Relaxed surfaces of Ba2CoMoO6 (Fm-3m)

Miller indices refer to the conventional cell with roughly a = 8.1 Å. A slab's termination, or an adsorbate's site, needn't be the most stable one. Unless it was free, the lattice is the bulk crystal's, which may come from another functional.

A (111) slab with OH added as an adsorbate (Ba8Co4HMo4O25, net moment 3 μB), relaxed in r2SCAN+U with the first 11 atoms held:
42
Lattice="5.7347 0 0 0.0159 9.9236 0 0 0 25.1537" pbc="T T F"
Co 0.018 6.615 7.256
O 0.018 8.399 7.733
Ba 0.005 3.245 7.832
O 4.235 5.744 7.765
O 1.541 5.753 7.762
O 1.355 0.804 7.93
O 4.372 0.813 7.946
O 2.884 3.443 7.909
Ba 2.878 8.363 7.94
Mo 0 0.071 8.87
Mo 2.88 4.909 8.959
O 2.88 6.556 10.033
O 4.395 9.086 10.046
O 0.007 1.615 10.103
Ba 2.865 1.624 10.101
O 1.495 4.203 10.067
O 4.272 4.207 10.07
O 1.383 9.098 10.053
Ba 0.015 6.677 10.34
Co 0.008 3.316 11.329
Co 2.887 8.29 11.312
Ba 0.024 9.89 12.326
O 2.895 0.116 12.465
O 1.469 2.436 12.608
O 4.245 2.487 12.612
Ba 2.88 5.008 12.557
O 0.032 5.053 12.577
O 1.38 7.464 12.594
O 4.384 7.451 12.59
Mo 2.877 1.686 13.638
Mo 0.02 6.572 13.767
O 1.557 0.624 14.712
O 4.241 0.744 14.727
O 4.411 5.85 14.742
Ba 2.9 8.195 14.746
O 2.81 3.058 14.815
O 1.366 5.895 14.76
O 5.719 8.3 14.899
Ba 5.709 3.382 14.965
Co 0.028 0.096 15.505
O 0.1 1.293 16.884
H 1.021 1.352 17.169

A (111) slab with OH added as an adsorbate (Ba8Co4HMo4O25, net moment 3 μB), relaxed in r2SCAN+U with the first 11 atoms held:
42
Lattice="5.7347 0 0 0.0159 9.9236 0 0 0 25.1537" pbc="T T F"
Co 0.018 6.615 7.256
O 0.018 8.399 7.733
Ba 0.005 3.245 7.832
O 4.235 5.744 7.765
O 1.541 5.753 7.762
O 1.355 0.804 7.93
O 4.372 0.813 7.946
O 2.884 3.443 7.909
Ba 2.878 8.363 7.94
Mo 0 0.071 8.87
Mo 2.88 4.909 8.959
O 1.492 4.22 10.043
O 4.273 4.227 10.047
O 0.019 1.568 10.084
O 2.882 6.612 10.065
O 1.466 9.056 10.073
O 4.353 9.056 10.054
Ba 2.862 1.603 10.159
Ba 5.741 6.673 10.331
Co 0.016 3.318 11.346
Co 2.884 8.278 11.272
O 2.892 9.893 12.339
Ba 5.75 9.895 12.341
O 4.258 7.485 12.435
O 1.492 2.437 12.513
O 4.225 2.461 12.495
Ba 2.905 5.01 12.512
O 0.028 5.088 12.523
O 1.433 7.465 12.48
Mo 2.876 1.7 13.655
Mo 0.057 6.588 13.766
O 1.554 0.73 14.602
O 4.248 0.792 14.588
Ba 2.925 8.264 14.617
O 2.855 3.133 14.716
O 1.371 5.867 14.715
O 4.41 5.879 14.662
O 5.746 8.243 14.745
Ba 5.718 3.315 14.944
Co 0.038 0.084 15.609
O 5.677 1.383 16.978
H 0.658 1.371 17.619

A (111) slab with OH added as an adsorbate (Ba8Co4HMo4O25, net moment 1 μB), relaxed in r2SCAN+U with the first 11 atoms held:
42
Lattice="5.7347 0 0 0.0159 9.9236 0 0 0 25.1537" pbc="T T F"
Co 0.018 6.615 7.256
O 0.018 8.399 7.733
Ba 0.005 3.245 7.832
O 4.235 5.744 7.765
O 1.541 5.753 7.762
O 1.355 0.804 7.93
O 4.372 0.813 7.946
O 2.884 3.443 7.909
Ba 2.878 8.363 7.94
Mo 0 0.071 8.87
Mo 2.88 4.909 8.959
O 4.476 9.058 10.024
O 0.034 1.573 10.098
O 1.493 4.219 10.053
O 4.266 4.224 10.063
O 2.871 6.611 10.065
O 1.507 9.033 10.081
Ba 2.855 1.607 10.157
Ba 5.716 6.637 10.394
Co 2.875 8.276 11.263
Co 5.725 3.284 11.374
O 2.828 9.855 12.341
O 4.089 7.46 12.424
Ba 5.715 9.852 12.358
O 1.459 2.386 12.538
O 4.181 2.4 12.518
Ba 2.876 4.954 12.537
O 5.705 4.998 12.62
O 1.191 7.36 12.658
Mo 2.829 1.644 13.678
Mo 0.049 6.474 13.92
O 1.492 0.671 14.617
O 4.196 0.705 14.595
O 4.25 5.845 14.644
Ba 2.891 8.206 14.671
O 2.824 3.057 14.76
O 1.278 5.703 14.911
O 5.663 8.13 14.891
Ba 5.653 3.214 14.997
Co 5.722 0.004 15.646
O 5.614 1.309 17.014
H 0.595 1.292 17.655

A (111) slab with OH added as an adsorbate (Ba8Co4HMo4O25, net moment 1 μB), relaxed in r2SCAN+U with the first 11 atoms held:
42
Lattice="5.7347 0 0 0.0159 9.9236 0 0 0 25.1537" pbc="T T F"
Co 0.018 6.615 7.256
O 0.018 8.399 7.733
Ba 0.005 3.245 7.832
O 4.235 5.744 7.765
O 1.541 5.753 7.762
O 1.355 0.804 7.93
O 4.372 0.813 7.946
O 2.884 3.443 7.909
Ba 2.878 8.363 7.94
Mo 0 0.071 8.87
Mo 2.88 4.909 8.959
O 2.871 6.571 10.021
O 0.038 1.562 10.099
O 1.488 4.21 10.053
O 4.276 4.219 10.058
O 1.491 9.041 10.094
O 4.426 9.072 10.052
Ba 2.862 1.651 10.157
Ba 0.011 6.651 10.364
Co 2.908 8.331 11.308
Co 5.734 3.334 11.372
Ba 5.722 0.025 12.381
O 2.832 0.099 12.398
O 4.131 7.523 12.429
O 4.21 2.498 12.52
Ba 2.893 4.993 12.549
O 1.46 2.491 12.556
O 5.728 5.111 12.598
O 1.276 7.468 12.611
Mo 2.849 1.713 13.676
Mo 0.074 6.569 13.882
O 4.222 0.798 14.62
O 1.513 0.772 14.654
O 2.856 3.155 14.747
O 4.309 5.941 14.664
Ba 2.909 8.296 14.705
O 5.698 8.24 14.838
O 1.326 5.83 14.871
Ba 5.678 3.289 14.992
Co 0.009 0.093 15.668
O 5.634 1.386 17.044
H 0.614 1.375 17.684

A (111) slab with OH added as an adsorbate (Ba8Co4HMo4O25, net moment 3 μB), relaxed in r2SCAN+U with the first 11 atoms held:
42
Lattice="5.7347 0 0 0.0159 9.9236 0 0 0 25.1537" pbc="T T F"
Co 0.018 6.615 7.256
O 0.018 8.399 7.733
Ba 0.005 3.245 7.832
O 4.235 5.744 7.765
O 1.541 5.753 7.762
O 1.355 0.804 7.93
O 4.372 0.813 7.946
O 2.884 3.443 7.909
Ba 2.878 8.363 7.94
Mo 0 0.071 8.87
Mo 2.88 4.909 8.959
O 1.394 9.074 10.044
O 4.384 9.066 10.038
O 0.012 1.602 10.099
Ba 2.865 1.609 10.146
O 1.498 4.224 10.059
O 4.262 4.227 10.062
O 2.883 6.617 10.064
Ba 0.014 6.653 10.348
Co 2.886 8.285 11.333
Co 0.012 3.297 11.364
O 2.893 9.822 12.333
Ba 0.022 9.872 12.362
Ba 2.892 4.982 12.542
O 1.421 7.39 12.526
O 4.351 7.389 12.523
O 1.508 2.378 12.576
O 4.222 2.397 12.569
O 0.022 5.008 12.563
Mo 2.874 1.689 13.74
Mo 0.028 6.568 13.79
O 1.564 0.659 14.64
O 4.198 0.678 14.63
O 1.375 5.83 14.731
O 4.408 5.828 14.723
Ba 2.9 8.169 14.701
O 2.865 3.094 14.815
O 0.019 8.233 14.761
Ba 5.728 3.355 14.959
Co 0.019 0.069 15.588
O 0.009 1.479 16.846
H 0.771 1.416 17.428

A (111) slab with OH added as an adsorbate (Ba8Co4HMo4O25, net moment 3 μB), relaxed in r2SCAN+U with the first 11 atoms held:
42
Lattice="5.7347 0 0 0.0159 9.9236 0 0 0 25.1537" pbc="T T F"
Co 0.018 6.615 7.256
O 0.018 8.399 7.733
Ba 0.005 3.245 7.832
O 4.235 5.744 7.765
O 1.541 5.753 7.762
O 1.355 0.804 7.93
O 4.372 0.813 7.946
O 2.884 3.443 7.909
Ba 2.878 8.363 7.94
Mo 0 0.071 8.87
Mo 2.88 4.909 8.959
O 1.395 9.074 10.04
O 4.389 9.065 10.041
O 0.013 1.6 10.101
Ba 2.864 1.611 10.143
O 1.501 4.223 10.059
O 4.265 4.23 10.062
O 2.882 6.616 10.069
Ba 0.017 6.657 10.352
Co 2.898 8.288 11.34
Co 0.015 3.294 11.364
O 2.899 9.833 12.325
Ba 0.029 9.871 12.352
Ba 2.901 4.987 12.535
O 1.422 7.402 12.54
O 4.345 7.396 12.53
O 1.505 2.388 12.578
O 4.215 2.418 12.56
O 0.033 5.019 12.569
Mo 2.879 1.695 13.738
Mo 0.04 6.563 13.801
O 1.573 0.647 14.619
O 4.224 0.713 14.616
O 1.38 5.835 14.749
O 4.413 5.824 14.725
Ba 2.919 8.177 14.703
O 2.856 3.093 14.822
O 5.745 8.225 14.777
Ba 5.722 3.337 14.961
Co 0.041 0.06 15.601
O 5.714 1.415 16.894
H 0.753 1.397 17.467

A (111) slab with O added as an adsorbate (Ba8Co4Mo4O25), relaxed in r2SCAN+U with the first 11 atoms held:
41
Lattice="5.7347 0 0 0.0159 9.9236 0 0 0 25.1537" pbc="T T F"
Co 0.018 6.615 7.256
O 0.018 8.399 7.733
Ba 0.005 3.245 7.832
O 4.235 5.744 7.765
O 1.541 5.753 7.762
O 1.355 0.804 7.93
O 4.372 0.813 7.946
O 2.884 3.443 7.909
Ba 2.878 8.363 7.94
Mo 0 0.071 8.87
Mo 2.88 4.909 8.959
O 2.87 6.571 10.027
O 4.416 9.069 10.045
O 0.038 1.557 10.096
Ba 2.863 1.65 10.143
O 1.484 4.212 10.05
O 4.275 4.22 10.061
O 1.481 9.034 10.089
Ba 5.745 6.654 10.372
Co 2.911 8.331 11.305
Co 5.735 3.325 11.369
Ba 5.72 0.014 12.372
O 2.821 0.106 12.369
O 4.129 7.539 12.433
O 1.484 2.515 12.531
O 4.211 2.493 12.499
Ba 2.905 4.981 12.569
O 5.717 5.117 12.613
O 1.264 7.466 12.642
Mo 2.846 1.706 13.642
Mo 0.078 6.544 13.893
O 4.222 0.748 14.567
O 1.466 0.783 14.587
O 4.295 5.978 14.675
Ba 2.896 8.299 14.732
O 2.893 3.118 14.754
O 1.32 5.803 14.886
O 5.717 8.26 14.875
Ba 5.708 3.216 15.123
Co 5.716 0.081 15.676
O 5.695 1.195 16.934

A (111) slab with O added as an adsorbate (Ba8Co4Mo4O25, net moment 2 μB), relaxed in r2SCAN+U with the first 11 atoms held:
41
Lattice="5.7347 0 0 0.0159 9.9236 0 0 0 25.1537" pbc="T T F"
Co 0.018 6.615 7.256
O 0.018 8.399 7.733
Ba 0.005 3.245 7.832
O 4.235 5.744 7.765
O 1.541 5.753 7.762
O 1.355 0.804 7.93
O 4.372 0.813 7.946
O 2.884 3.443 7.909
Ba 2.878 8.363 7.94
Mo 0 0.071 8.87
Mo 2.88 4.909 8.959
O 1.39 9.068 10.039
O 4.385 9.063 10.035
O 0.013 1.602 10.097
Ba 2.865 1.611 10.127
O 1.497 4.227 10.058
O 4.261 4.228 10.064
O 2.884 6.619 10.077
Ba 0.015 6.655 10.358
Co 2.885 8.285 11.343
Co 0.013 3.303 11.372
O 2.887 9.84 12.296
Ba 0.021 9.867 12.329
O 1.419 7.401 12.549
O 4.353 7.401 12.55
O 1.522 2.395 12.562
O 4.224 2.397 12.558
O 0.019 5.019 12.571
Ba 2.892 4.993 12.556
Mo 2.875 1.688 13.706
Mo 0.023 6.562 13.806
O 1.556 0.611 14.57
O 4.197 0.614 14.569
O 1.369 5.816 14.743
O 4.409 5.817 14.742
O 2.878 3.047 14.828
O 0.025 8.219 14.82
Ba 2.89 8.169 14.777
Ba 0.014 3.372 15.102
Co 0.01 0.106 15.528
O 0.008 1.315 16.696

A (111) slab with O added as an adsorbate (Ba8Co4Mo4O25, net moment 4 μB), relaxed in r2SCAN+U with the first 11 atoms held:
41
Lattice="5.7347 0 0 0.0159 9.9236 0 0 0 25.1537" pbc="T T F"
Co 0.018 6.615 7.256
O 0.018 8.399 7.733
Ba 0.005 3.245 7.832
O 4.235 5.744 7.765
O 1.541 5.753 7.762
O 1.355 0.804 7.93
O 4.372 0.813 7.946
O 2.884 3.443 7.909
Ba 2.878 8.363 7.94
Mo 0 0.071 8.87
Mo 2.88 4.909 8.959
O 1.488 4.224 10.04
O 0.014 1.569 10.081
Ba 2.866 1.606 10.147
O 4.268 4.23 10.05
O 2.885 6.616 10.08
O 1.435 9.055 10.059
O 4.332 9.051 10.06
Ba 0.018 6.676 10.335
Co 0.014 3.315 11.349
Co 2.889 8.276 11.277
Ba 0.024 9.894 12.335
O 2.886 9.898 12.319
O 1.518 2.461 12.486
O 4.227 2.461 12.48
Ba 2.893 5.003 12.528
O 0.02 5.096 12.535
O 1.474 7.484 12.474
O 4.323 7.478 12.483
Mo 2.877 1.69 13.626
Mo 0.023 6.58 13.763
O 1.504 0.748 14.54
O 4.242 0.739 14.538
O 2.883 3.095 14.727
O 1.379 5.893 14.694
O 4.416 5.889 14.704
Ba 2.89 8.265 14.65
O 0.029 8.272 14.782
Ba 0.021 3.261 15.064
Co 0.008 0.082 15.626
O 0.002 1.215 16.87

A (111) slab with O2H added as an adsorbate (Ba8Co4HMo4O26, net moment 3 μB), relaxed in r2SCAN+U with the first 11 atoms held:
43
Lattice="5.7347 0 0 0.0159 9.9236 0 0 0 25.1537" pbc="T T F"
Co 0.018 6.615 7.256
O 0.018 8.399 7.733
Ba 0.005 3.245 7.832
O 4.235 5.744 7.765
O 1.541 5.753 7.762
O 1.355 0.804 7.93
O 4.372 0.813 7.946
O 2.884 3.443 7.909
Ba 2.878 8.363 7.94
Mo 0 0.071 8.87
Mo 2.88 4.909 8.959
O 2.882 6.557 10.025
O 4.389 9.089 10.039
Ba 2.864 1.619 10.083
O 5.737 1.62 10.117
O 1.489 4.206 10.052
O 4.262 4.196 10.073
O 1.388 9.11 10.061
Ba 0.021 6.669 10.35
Co 0.014 3.348 11.334
Co 2.894 8.274 11.309
Ba 5.74 9.858 12.349
O 2.941 0.103 12.504
O 0.033 5.039 12.538
Ba 2.898 5.046 12.516
O 1.559 2.5 12.589
O 1.404 7.44 12.581
O 4.385 7.428 12.571
O 4.28 2.485 12.739
Mo 2.854 1.67 13.631
Mo 0.034 6.592 13.797
O 1.421 0.55 14.524
O 1.38 5.8 14.713
O 4.412 5.8 14.709
O 4.27 0.599 14.834
Ba 2.911 8.158 14.753
Ba 5.731 3.403 14.938
O 0.017 8.215 14.862
O 2.755 2.81 15.019
Co 0.061 0.056 15.588
H 2.127 1.095 16.641
O 0.265 1.405 16.8
O 1.44 0.656 17.186

A (111) slab with O2H added as an adsorbate (Ba8Co4HMo4O26, net moment 3 μB), relaxed in r2SCAN+U with the first 11 atoms held:
43
Lattice="5.7347 0 0 0.0159 9.9236 0 0 0 25.1537" pbc="T T F"
Co 0.018 6.615 7.256
O 0.018 8.399 7.733
Ba 0.005 3.245 7.832
O 4.235 5.744 7.765
O 1.541 5.753 7.762
O 1.355 0.804 7.93
O 4.372 0.813 7.946
O 2.884 3.443 7.909
Ba 2.878 8.363 7.94
Mo 0 0.071 8.87
Mo 2.88 4.909 8.959
O 1.488 4.225 10.04
O 4.27 4.227 10.047
O 0.018 1.568 10.08
O 2.885 6.617 10.068
O 1.452 9.055 10.068
O 4.327 9.057 10.065
Ba 2.865 1.602 10.159
Ba 0.015 6.681 10.321
Co 0.017 3.325 11.342
Co 2.885 8.281 11.264
Ba 0.023 9.91 12.333
O 2.873 9.892 12.335
O 1.479 7.486 12.441
O 4.298 7.493 12.444
O 4.24 2.444 12.474
O 1.51 2.469 12.495
Ba 2.899 5.022 12.505
O 0.011 5.102 12.514
Mo 2.885 1.718 13.641
Mo 0.027 6.608 13.741
O 1.51 0.816 14.597
O 4.205 0.758 14.586
Ba 2.888 8.287 14.599
O 2.914 3.158 14.687
O 1.371 5.89 14.671
O 4.417 5.91 14.679
O 0.04 8.265 14.732
Ba 0.057 3.338 14.973
Co 0.005 0.093 15.591
O 5.539 1.395 16.946
O 1.102 1.98 17.345
H 0.93 2.147 18.279

A (111) slab with O2H added as an adsorbate (Ba8Co4HMo4O26, net moment 1 μB), relaxed in r2SCAN+U with the first 11 atoms held:
43
Lattice="5.7347 0 0 0.0159 9.9236 0 0 0 25.1537" pbc="T T F"
Co 0.018 6.615 7.256
O 0.018 8.399 7.733
Ba 0.005 3.245 7.832
O 4.235 5.744 7.765
O 1.541 5.753 7.762
O 1.355 0.804 7.93
O 4.372 0.813 7.946
O 2.884 3.443 7.909
Ba 2.878 8.363 7.94
Mo 0 0.071 8.87
Mo 2.88 4.909 8.959
O 4.472 9.061 10.024
O 0.039 1.572 10.098
O 1.492 4.221 10.053
O 4.265 4.222 10.066
O 2.873 6.609 10.064
O 1.503 9.031 10.081
Ba 2.857 1.606 10.153
Ba 5.715 6.636 10.391
Co 2.873 8.278 11.265
Co 5.727 3.28 11.374
O 4.092 7.467 12.425
O 2.806 9.852 12.351
Ba 5.717 9.852 12.353
O 1.475 2.404 12.531
O 4.195 2.371 12.506
Ba 2.886 4.951 12.538
O 5.694 4.993 12.629
O 1.193 7.35 12.655
Mo 2.835 1.65 13.674
Mo 0.051 6.466 13.917
O 1.459 0.734 14.626
O 4.167 0.667 14.6
O 2.876 3.072 14.737
O 4.246 5.871 14.651
Ba 2.877 8.211 14.664
O 1.277 5.691 14.91
O 5.695 8.13 14.897
Ba 5.721 3.204 15.032
Co 5.711 9.915 15.636
O 5.48 1.279 17
O 1.041 1.859 17.409
H 0.858 2.034 18.34

A (111) slab with O2H added as an adsorbate (Ba8Co4HMo4O26, net moment 3 μB), relaxed in r2SCAN+U with the first 11 atoms held:
43
Lattice="5.7347 0 0 0.0159 9.9236 0 0 0 25.1537" pbc="T T F"
Co 0.018 6.615 7.256
O 0.018 8.399 7.733
Ba 0.005 3.245 7.832
O 4.235 5.744 7.765
O 1.541 5.753 7.762
O 1.355 0.804 7.93
O 4.372 0.813 7.946
O 2.884 3.443 7.909
Ba 2.878 8.363 7.94
Mo 0 0.071 8.87
Mo 2.88 4.909 8.959
O 1.389 9.069 10.042
O 4.38 9.068 10.04
O 0.015 1.599 10.097
Ba 2.866 1.609 10.144
O 1.497 4.229 10.058
O 4.261 4.229 10.064
O 2.884 6.62 10.069
Ba 0.015 6.655 10.352
Co 2.884 8.285 11.331
Co 0.015 3.296 11.367
O 2.871 9.819 12.331
Ba 0.021 9.878 12.355
Ba 2.899 4.985 12.544
O 1.422 7.386 12.526
O 4.357 7.395 12.536
O 1.525 2.399 12.563
O 4.232 2.38 12.551
O 0.012 5.004 12.576
Mo 2.883 1.699 13.735
Mo 0.025 6.565 13.797
O 4.178 0.644 14.606
O 1.527 0.712 14.631
O 1.379 5.824 14.73
O 4.414 5.839 14.744
Ba 2.886 8.184 14.701
O 2.912 3.109 14.798
O 0.046 8.225 14.784
Ba 0.053 3.365 14.98
Co 0.003 0.057 15.596
O 5.476 1.412 16.837
O 1.03 1.892 17.372
H 0.788 2.016 18.298

A (111) slab with O2H added as an adsorbate (Ba8Co4HMo4O26, net moment 1 μB), relaxed in r2SCAN+U with the first 11 atoms held:
43
Lattice="5.7347 0 0 0.0159 9.9236 0 0 0 25.1537" pbc="T T F"
Co 0.018 6.615 7.256
O 0.018 8.399 7.733
Ba 0.005 3.245 7.832
O 4.235 5.744 7.765
O 1.541 5.753 7.762
O 1.355 0.804 7.93
O 4.372 0.813 7.946
O 2.884 3.443 7.909
Ba 2.878 8.363 7.94
Mo 0 0.071 8.87
Mo 2.88 4.909 8.959
O 2.884 6.568 10.036
Ba 2.869 1.63 10.13
O 0.014 1.683 10.11
O 1.491 4.202 10.053
O 4.27 4.196 10.055
O 1.367 9.105 10.054
O 4.402 9.1 10.052
Ba 0.014 6.651 10.372
Co 2.881 8.273 11.283
Co 5.736 3.316 11.403
Ba 0.005 -0.001 12.336
O 0.007 4.809 12.427
O 2.859 0.007 12.458
O 1.495 2.402 12.498
O 4.258 2.376 12.479
Ba 2.884 4.944 12.556
O 1.35 7.381 12.628
O 4.426 7.381 12.633
Mo 2.874 1.627 13.652
Mo 0.018 6.697 13.923
O 4.211 0.686 14.643
O 1.499 0.749 14.654
O 2.922 3.09 14.685
O 1.347 5.732 14.665
O 4.429 5.745 14.682
Ba 2.88 8.264 14.698
Ba 0.041 3.342 14.995
O 0.034 8.182 15.029
Co 5.728 0.136 15.699
O 5.536 1.432 17.048
O 1.107 2.005 17.431
H 0.935 2.201 18.361
